Relaxed crystal structures

UCo3Be2 (P6/mmm), relaxed in r2SCAN:
{"group": "P6/mmm", "cell": {"a": 5.04, "c": 3.205}, "sites": [["U", "1a", 0, 0, 0], ["Co", "3g", 0.5, 0, 0.5], ["Be", "2c", "1/3", "2/3", 0]]}

NdCo3Si2 (P6/mmm), relaxed in r2SCAN:
{"group": "P6/mmm", "cell": {"a": 5.279, "c": 3.459}, "sites": [["Nd", "1a", 0, 0, 0], ["Co", "3g", 0.5, 0, 0.5], ["Si", "2c", "1/3", "2/3", 0]]}

ScCo3Si2 (Imma), no spin, relaxed in r2SCAN:
{"group": "Imma", "cell": {"a": 6.776, "b": 8.734, "c": 5.092}, "sites": [["Sc", "4e", 0, 0.25, 0.7102], ["Co", "4c", 0.25, 0.25, 0.25], ["Co", "8f", 0.2799, 0, 0], ["Si", "8h", 0, 0.0811, 0.2005]]}

YCo3Ga2 (Cmmm), relaxed in r2SCAN:
{"group": "Cmmm", "cell": {"a": 5.061, "b": 9.372, "c": 3.79}, "sites": [["Y", "2a", 0, 0, 0], ["Co", "2c", 0.5, 0, 0.5], ["Co", "4f", 0.25, 0.25, 0.5], ["Ga", "4i", 0, 0.3365, 0]]}
